Relaxed structures from a DFT study of Mg on Ga's site at the Ga core of the 30° Shockley partial in GaAs (F-43m)

They can include metastable forms and reference structures, such as a clean host or a free molecule. Learned potentials proposed many of the starting structures, and made any amorphous part.

The defect in the dipole's cell (As288Ga287Mg, charge -1), relaxed in r2SCAN:
576
Lattice="21.4436 -19.6645 0.9696 20.3312 19.6645 -0.8532 0 0 16.0337" pbc="T T T"
As 12.496 9.411 -0.36
Ga 28.72 10.236 -0.291
As 17.197 6.134 -0.182
Ga 26.469 6.924 -0.192
As 19.492 9.394 -0.162
As 26.429 9.382 -0.208
Ga 14.832 10.217 -0.233
Ga 21.81 10.204 -0.155
As 14.858 12.675 -0.206
Ga 17.259 3.683 -0.117
Ga 24.207 3.665 -0.097
As 24.155 6.119 -0.15
Ga 19.52 6.94 -0.149
As 21.808 12.66 -0.122
Ga 17.19 13.488 -0.132
Ga 24.118 13.475 -0.15
As 24.139 15.931 -0.076
Ga 22.02 0.397 0.046
As 17.254 15.943 -0.047
Ga 19.584 16.778 -0.02
As 12.968 -0.454 0.141
Ga 15.213 0.415 0.053
Ga 26.861 -2.853 0.24
Ga 12.986 -2.916 0.287
As 29.295 -6.933 0.401
As 31.647 -3.581 0.397
Ga 10.729 -6.304 0.47
Ga 31.624 -6.06 0.495
As 10.756 -3.894 0.475
As 8.388 -6.996 0.592
Ga 6.1 -2.898 0.72
Ga 34.011 -2.808 0.858
As 6.142 -0.423 0.859
Ga 3.903 0.445 0.966
As 41.228 -0.424 1.098
Ga 38.937 0.411 1.158
As 4.223 2.888 1.204
As 34.163 -0.377 1.275
Ga 6.582 3.691 1.267
As 6.637 6.148 1.369
Ga 34.504 3.727 1.467
As 34.524 6.179 1.54
As 32.244 2.981 1.585
Ga 8.982 6.935 1.557
Ga 11.329 10.259 1.618
As 11.427 2.812 1.683
As 13.69 6.134 1.722
Ga 29.924 7.01 1.69
As 29.884 9.45 1.681
As 9.582 -0.619 1.764
Ga 13.743 3.678 1.798
As 27.636 6.121 1.798
Ga 16.02 6.947 1.807
As 16.003 9.403 1.786
As 22.966 9.385 1.844
Ga 18.33 10.213 1.84
Ga 25.278 10.196 1.806
As 25.265 12.65 1.835
As 18.429 2.857 1.911
As 25.364 2.853 1.904
Ga 20.743 3.669 1.922
Ga 27.673 3.652 1.882
As 20.682 6.122 1.864
Ga 22.999 6.93 1.857
As 18.342 12.668 1.875
Ga 20.663 13.486 1.894
As 23.21 -0.424 2.048
As 30.039 -0.397 1.97
Ga 25.511 0.401 2.012
As 20.712 15.942 1.977
Ga 23.027 16.774 1.958
As 16.274 -0.414 2.114
Ga 11.765 0.399 2.075
Ga 18.573 0.409 2.07
As 18.732 -16.79 2.208
Ga 21.04 -15.96 2.176
As 21.038 -3.688 2.19
Ga 16.407 -2.867 2.217
Ga 23.35 -2.873 2.192
As 21.105 -13.504 2.251
Ga 16.486 -12.675 2.311
Ga 23.423 -12.685 2.261
As 16.502 -10.222 2.335
As 23.448 -10.229 2.289
Ga 18.807 -9.409 2.29
Ga 25.772 -9.413 2.332
As 18.786 -6.955 2.273
As 25.766 -6.958 2.306
Ga 21.096 -6.141 2.257
As 14.115 -3.702 2.306
As 28.052 -3.678 2.286
Ga 30.374 -2.806 2.319
Ga 14.154 -6.157 2.352
Ga 28.092 -6.131 2.377
Ga 9.556 -3.008 2.408
Ga 32.172 0.687 2.366
As 30.45 -10.254 2.484
Ga 11.874 -9.443 2.469
As 11.861 -6.997 2.495
As 32.794 -6.932 2.536
Ga 7.235 -6.199 2.615
As 7.25 -3.753 2.669
Ga 7.495 0.418 2.746
Ga 35.138 -6.151 2.757
As 35.195 -3.699 2.842
Ga 37.547 -2.888 2.936
As 2.836 -0.424 2.975
Ga 0.551 0.42 3.035
As 37.79 -0.436 3.143
Ga 35.504 0.369 3.238
As 7.798 2.831 3.259
As 35.604 2.856 3.457
Ga 10.17 3.591 3.609
As 10.165 6.076 3.594
Ga 33.361 7.006 3.56
As 12.496 9.409 3.65
Mg 31.099 3.81 3.687
As 31.056 6.316 3.682
Ga 12.494 6.935 3.7
Ga 28.742 10.221 3.718
As 14.925 2.856 3.846
As 17.191 6.126 3.827
Ga 26.478 6.935 3.803
As 19.493 9.392 3.845
As 26.437 9.392 3.799
Ga 14.83 10.222 3.778
As 14.849 12.682 3.808
As 28.771 2.81 3.87
As 21.912 2.852 3.936
Ga 17.252 3.672 3.896
Ga 24.219 3.664 3.912
As 24.165 6.12 3.857
Ga 19.516 6.937 3.86
Ga 21.813 10.206 3.852
As 21.82 12.664 3.885
Ga 17.181 13.489 3.882
Ga 24.134 13.485 3.857
As 24.183 15.946 3.929
Ga 22.058 0.402 4.044
Ga 28.86 0.374 3.982
As 17.236 15.944 3.973
Ga 19.563 16.775 3.994
As 26.593 -0.458 4.06
As 19.762 -0.417 4.065
Ga 15.055 0.411 4.087
As 22.188 -16.783 4.172
Ga 17.564 -15.971 4.231
Ga 24.514 -15.951 4.184
As 17.576 -3.686 4.218
As 24.515 -3.708 4.22
Ga 19.877 -2.868 4.185
As 12.731 -0.434 4.198
As 17.634 -13.51 4.297
As 24.584 -13.496 4.268
Ga 19.941 -12.69 4.263
Ga 26.915 -12.682 4.332
As 19.96 -10.232 4.292
Ga 22.274 -9.417 4.289
As 15.331 -6.954 4.34
As 22.257 -6.965 4.271
Ga 24.576 -6.156 4.295
Ga 17.632 -6.137 4.279
Ga 12.939 -2.883 4.3
Ga 26.831 -2.887 4.254
As 13.065 -10.224 4.437
As 26.95 -10.221 4.351
Ga 15.354 -9.401 4.35
As 29.298 -6.931 4.409
As 31.66 -3.58 4.398
Ga 29.284 -9.402 4.46
Ga 10.671 -6.143 4.487
Ga 31.629 -6.059 4.5
As 10.636 -3.661 4.5
As 8.383 -6.992 4.604
Ga 6.17 -2.9 4.722
As 6.418 -0.435 4.817
Ga 34.045 -2.845 4.85
Ga 4.092 0.418 4.937
Ga 32.253 0.67 4.867
As 41.156 -0.425 5.127
Ga 38.866 0.415 5.199
As 4.252 2.875 5.201
As 34.377 -0.44 5.263
Ga 6.598 3.681 5.26
As 6.648 6.142 5.365
Ga 34.498 3.734 5.505
As 34.528 6.184 5.536
Ga 8.987 6.935 5.558
Ga 11.329 10.262 5.625
As 11.385 2.789 5.714
As 32.263 2.934 5.737
As 13.678 6.116 5.735
Ga 29.918 7.02 5.692
As 29.882 9.458 5.727
Ga 13.723 3.653 5.816
Ga 27.646 3.658 5.825
As 27.63 6.126 5.799
Ga 16.012 6.937 5.815
As 16 9.395 5.792
Ga 18.329 10.207 5.846
Ga 25.277 10.191 5.813
As 25.259 12.644 5.85
As 30.227 -0.352 5.934
As 18.435 2.857 5.918
As 25.348 2.85 5.937
Ga 20.747 3.669 5.93
As 20.684 6.121 5.871
Ga 23 6.929 5.859
As 22.965 9.383 5.851
As 18.345 12.663 5.879
Ga 20.666 13.485 5.896
Ga 18.591 0.408 6.042
Ga 25.473 0.397 6.049
As 20.72 15.942 5.973
Ga 23.035 16.78 5.951
As 16.299 -0.42 6.061
As 23.182 -0.428 6.079
As 18.72 -16.787 6.218
Ga 21.032 -15.957 6.185
As 21.033 -3.691 6.206
Ga 16.408 -2.872 6.211
Ga 23.344 -2.877 6.205
As 21.101 -13.501 6.26
Ga 16.491 -12.675 6.317
Ga 23.418 -12.677 6.271
As 16.501 -10.221 6.346
As 23.448 -10.222 6.298
Ga 18.806 -9.409 6.303
Ga 25.774 -9.407 6.343
As 18.783 -6.955 6.288
As 25.772 -6.95 6.315
Ga 14.159 -6.161 6.346
Ga 21.094 -6.143 6.27
As 14.117 -3.707 6.286
As 28.07 -3.663 6.288
Ga 30.396 -2.774 6.313
Ga 11.625 0.387 6.272
Ga 11.874 -9.446 6.438
As 11.864 -7.002 6.437
Ga 28.101 -6.12 6.385
As 30.451 -10.254 6.49
As 32.79 -6.929 6.546
Ga 7.229 -6.212 6.633
Ga 9.523 -3.007 6.625
As 7.225 -3.771 6.715
Ga 35.132 -6.144 6.778
As 35.177 -3.688 6.878
As 2.875 -0.416 6.913
Ga 7.352 0.438 6.946
Ga 37.527 -2.875 6.956
Ga 0.584 0.421 6.989
As 37.707 -0.417 7.199
As 9.516 -0.613 7.255
Ga 35.407 0.449 7.319
As 7.76 2.858 7.287
As 35.632 2.903 7.483
Ga 10.149 3.609 7.631
As 10.156 6.087 7.606
Ga 33.365 6.981 7.559
Ga 31.102 3.706 7.696
As 31.065 6.17 7.671
Ga 12.49 6.939 7.709
As 12.496 9.411 7.657
Ga 28.721 10.235 7.735
As 28.813 2.885 7.842
As 17.197 6.133 7.835
Ga 26.468 6.926 7.804
As 26.428 9.383 7.81
Ga 14.832 10.217 7.785
As 14.858 12.677 7.811
Ga 29 0.443 7.905
As 14.946 2.854 7.853
Ga 17.259 3.682 7.901
Ga 24.203 3.665 7.93
As 24.154 6.119 7.868
Ga 19.52 6.94 7.868
As 19.492 9.393 7.854
Ga 21.811 10.204 7.859
As 21.808 12.66 7.894
Ga 17.19 13.489 7.885
Ga 24.118 13.475 7.866
As 24.14 15.931 7.941
As 26.697 -0.409 8.034
As 21.899 2.848 7.953
As 17.255 15.944 7.969
Ga 19.585 16.777 7.996
As 19.717 -0.418 8.084
Ga 15.213 0.415 8.071
Ga 22.02 0.396 8.066
As 22.198 -16.783 8.169
Ga 24.524 -15.953 8.181
As 17.557 -3.688 8.229
As 24.538 -3.685 8.227
Ga 19.861 -2.869 8.196
As 12.968 -0.455 8.159
Ga 17.598 -15.961 8.254
As 17.641 -13.502 8.308
As 24.589 -13.498 8.267
Ga 19.947 -12.683 8.274
Ga 26.922 -12.691 8.333
As 19.968 -10.227 8.301
Ga 22.282 -9.409 8.3
As 22.27 -6.954 8.279
Ga 17.614 -6.142 8.29
Ga 24.59 -6.138 8.302
Ga 12.986 -2.917 8.305
Ga 26.859 -2.855 8.252
As 13.025 -10.227 8.444
As 26.952 -10.228 8.358
Ga 15.332 -9.417 8.358
As 15.309 -6.963 8.352
As 29.294 -6.933 8.418
As 31.641 -3.58 8.408
Ga 29.284 -9.405 8.467
Ga 10.729 -6.305 8.487
Ga 31.624 -6.059 8.511
As 10.756 -3.894 8.494
As 8.388 -6.996 8.618
Ga 6.101 -2.898 8.736
Ga 34 -2.8 8.874
As 6.143 -0.423 8.875
Ga 3.905 0.445 8.982
As 41.23 -0.424 9.114
Ga 38.939 0.411 9.172
As 4.226 2.888 9.219
As 34.164 -0.36 9.288
Ga 6.584 3.692 9.283
As 6.639 6.149 9.386
Ga 34.494 3.74 9.514
As 34.525 6.185 9.548
Ga 8.983 6.936 9.574
Ga 11.33 10.261 9.634
As 11.426 2.812 9.7
As 32.193 2.997 9.715
As 13.69 6.134 9.739
Ga 29.915 6.991 9.679
As 29.889 9.434 9.71
As 9.582 -0.619 9.781
Ga 13.741 3.678 9.815
As 27.625 6.131 9.808
Ga 16.019 6.947 9.823
As 16.003 9.402 9.802
Ga 25.275 10.197 9.821
As 18.426 2.856 9.931
As 25.381 2.855 9.932
Ga 20.739 3.669 9.943
Ga 27.684 3.672 9.867
As 20.681 6.122 9.881
Ga 22.997 6.933 9.872
As 22.963 9.387 9.861
Ga 18.33 10.213 9.855
As 18.343 12.669 9.891
As 25.264 12.651 9.853
Ga 20.663 13.486 9.91
As 30.04 -0.404 9.969
Ga 25.521 0.403 10.028
As 20.713 15.942 9.992
Ga 23.028 16.774 9.974
As 16.273 -0.416 10.132
As 23.217 -0.42 10.067
Ga 11.765 0.399 10.092
Ga 18.572 0.408 10.088
As 18.751 -16.791 10.229
Ga 21.055 -15.958 10.194
As 21.041 -3.686 10.208
Ga 16.405 -2.87 10.234
Ga 23.354 -2.87 10.21
As 21.11 -13.502 10.267
Ga 16.495 -12.676 10.326
Ga 23.427 -12.682 10.278
As 23.45 -10.226 10.306
Ga 18.806 -9.409 10.307
Ga 25.774 -9.41 10.35
As 18.786 -6.955 10.291
As 25.767 -6.954 10.323
Ga 21.098 -6.139 10.274
As 14.114 -3.706 10.324
As 28.052 -3.674 10.301
Ga 30.374 -2.813 10.336
As 16.499 -10.223 10.35
Ga 14.153 -6.161 10.369
Ga 28.093 -6.129 10.395
Ga 9.555 -3.008 10.425
Ga 32.171 0.653 10.393
As 30.451 -10.253 10.501
Ga 11.875 -9.447 10.481
As 11.859 -7.001 10.512
As 32.794 -6.929 10.551
Ga 7.232 -6.195 10.635
As 7.249 -3.75 10.688
Ga 35.137 -6.145 10.773
Ga 7.495 0.419 10.763
As 35.192 -3.689 10.856
Ga 37.549 -2.888 10.952
As 2.839 -0.425 10.991
Ga 0.555 0.42 11.051
As 37.795 -0.435 11.159
Ga 35.51 0.369 11.254
As 7.798 2.832 11.276
As 35.627 2.857 11.469
Ga 10.17 3.592 11.626
As 10.165 6.077 11.611
Ga 33.379 6.981 11.576
Ga 31.09 3.854 11.706
As 31.047 6.267 11.697
Ga 12.494 6.936 11.717
As 12.496 9.41 11.666
Ga 28.739 10.22 11.735
As 17.19 6.126 11.844
Ga 26.472 6.941 11.82
As 26.434 9.395 11.816
Ga 14.83 10.222 11.793
As 14.85 12.683 11.821
As 14.922 2.855 11.863
As 28.844 2.866 11.866
Ga 17.248 3.672 11.913
Ga 24.222 3.667 11.93
As 24.162 6.122 11.874
Ga 19.514 6.938 11.877
As 19.492 9.393 11.862
Ga 21.811 10.208 11.869
As 21.818 12.666 11.902
Ga 17.182 13.489 11.898
Ga 24.132 13.485 11.874
As 24.183 15.946 11.947
Ga 28.919 0.386 12
As 21.915 2.853 11.954
As 17.238 15.944 11.988
Ga 19.566 16.774 12.01
As 19.764 -0.418 12.082
As 26.63 -0.418 12.077
Ga 15.053 0.411 12.104
Ga 22.06 0.403 12.062
As 22.2 -16.783 12.189
Ga 17.587 -15.966 12.243
Ga 24.523 -15.949 12.201
As 17.575 -3.691 12.235
As 24.531 -3.689 12.238
Ga 19.876 -2.87 12.203
As 12.729 -0.435 12.215
As 17.641 -13.506 12.313
As 24.588 -13.494 12.285
Ga 19.949 -12.685 12.28
Ga 26.918 -12.68 12.349
As 19.964 -10.227 12.308
Ga 22.28 -9.41 12.306
As 22.265 -6.955 12.288
Ga 17.627 -6.144 12.297
Ga 24.585 -6.142 12.312
Ga 12.938 -2.885 12.317
Ga 26.851 -2.861 12.271
As 26.952 -10.219 12.368
Ga 15.346 -9.418 12.367
As 15.325 -6.967 12.357
As 29.3 -6.928 12.426
As 31.661 -3.578 12.416
As 13.047 -10.244 12.454
Ga 29.286 -9.4 12.477
Ga 10.67 -6.144 12.504
Ga 31.631 -6.058 12.517
As 10.635 -3.662 12.517
As 8.382 -6.993 12.621
Ga 6.168 -2.896 12.739
As 6.418 -0.432 12.834
Ga 34.044 -2.84 12.869
Ga 32.26 0.645 12.873
Ga 4.092 0.42 12.955
As 41.159 -0.426 13.143
Ga 38.871 0.414 13.216
As 4.254 2.876 13.22
As 34.388 -0.43 13.289
Ga 6.599 3.682 13.278
As 6.649 6.143 13.382
Ga 34.519 3.746 13.495
As 32.235 2.974 13.629
As 34.534 6.189 13.561
Ga 8.988 6.936 13.575
Ga 11.33 10.262 13.642
As 11.384 2.789 13.731
Ga 29.91 7.002 13.737
As 29.887 9.442 13.732
Ga 13.721 3.653 13.833
As 13.677 6.116 13.752
As 27.621 6.135 13.821
Ga 16.011 6.937 13.832
As 16 9.395 13.808
Ga 25.274 10.191 13.833
As 18.432 2.857 13.933
As 25.375 2.856 13.941
Ga 20.744 3.669 13.944
Ga 27.678 3.677 13.861
As 20.683 6.122 13.887
Ga 22.999 6.931 13.878
As 22.962 9.385 13.868
Ga 18.328 10.208 13.863
As 25.258 12.644 13.867
As 18.345 12.664 13.896
Ga 20.665 13.485 13.914
As 30.246 -0.346 13.971
As 20.72 15.942 13.991
Ga 23.035 16.781 13.968
As 16.299 -0.421 14.077
As 23.191 -0.422 14.094
Ga 18.59 0.408 14.058
Ga 25.484 0.403 14.07
As 18.736 -16.788 14.228
Ga 21.044 -15.955 14.199
As 21.038 -3.687 14.222
Ga 16.407 -2.874 14.227
Ga 23.35 -2.871 14.222
As 21.105 -13.5 14.277
Ga 16.502 -12.673 14.335
Ga 23.422 -12.674 14.287
As 23.451 -10.219 14.314
Ga 18.808 -9.407 14.319
As 18.785 -6.954 14.305
As 25.776 -6.944 14.332
Ga 21.096 -6.14 14.286
As 14.116 -3.71 14.302
As 28.077 -3.654 14.308
Ga 30.406 -2.777 14.338
Ga 11.624 0.387 14.289
As 16.501 -10.221 14.365
Ga 25.777 -9.402 14.36
Ga 14.158 -6.165 14.363
Ga 28.105 -6.114 14.402
As 30.452 -10.254 14.507
Ga 11.875 -9.45 14.46
As 11.863 -7.005 14.453
As 32.791 -6.929 14.563
Ga 7.226 -6.208 14.647
Ga 9.522 -3.006 14.641
As 7.223 -3.768 14.73
Ga 35.133 -6.146 14.792
As 35.181 -3.69 14.891
As 2.875 -0.416 14.93
Ga 37.531 -2.877 14.973
Ga 0.584 0.421 15.007
Ga 7.351 0.44 14.964
As 37.713 -0.42 15.215
As 9.516 -0.612 15.272
As 7.76 2.858 15.306
Ga 35.414 0.441 15.355
As 35.636 2.897 15.475
Ga 10.149 3.609 15.649
As 10.156 6.087 15.623
Ga 33.368 6.981 15.59
Ga 31.11 3.705 15.667
As 31.068 6.17 15.7
Ga 12.49 6.939 15.726
Ga 29.006 0.446 15.941
As 14.946 2.854 15.869
As 28.821 2.888 15.871
As 21.902 2.849 15.96
As 19.718 -0.417 16.098
As 26.701 -0.407 16.055
As 22.197 -16.783 16.189
Ga 17.6 -15.962 16.249
Ga 24.523 -15.953 16.199
As 17.557 -3.687 16.245
As 24.54 -3.683 16.244
Ga 19.861 -2.869 16.211
As 17.641 -13.503 16.326
As 24.589 -13.498 16.285
Ga 19.948 -12.683 16.291
As 19.969 -10.226 16.317
Ga 22.283 -9.408 16.316
As 22.27 -6.954 16.296
Ga 17.614 -6.142 16.307
Ga 24.591 -6.137 16.319
Ga 26.922 -12.691 16.35
As 26.952 -10.228 16.374
Ga 15.332 -9.417 16.379
As 15.309 -6.962 16.369
As 13.026 -10.227 16.465
Ga 29.284 -9.405 16.484
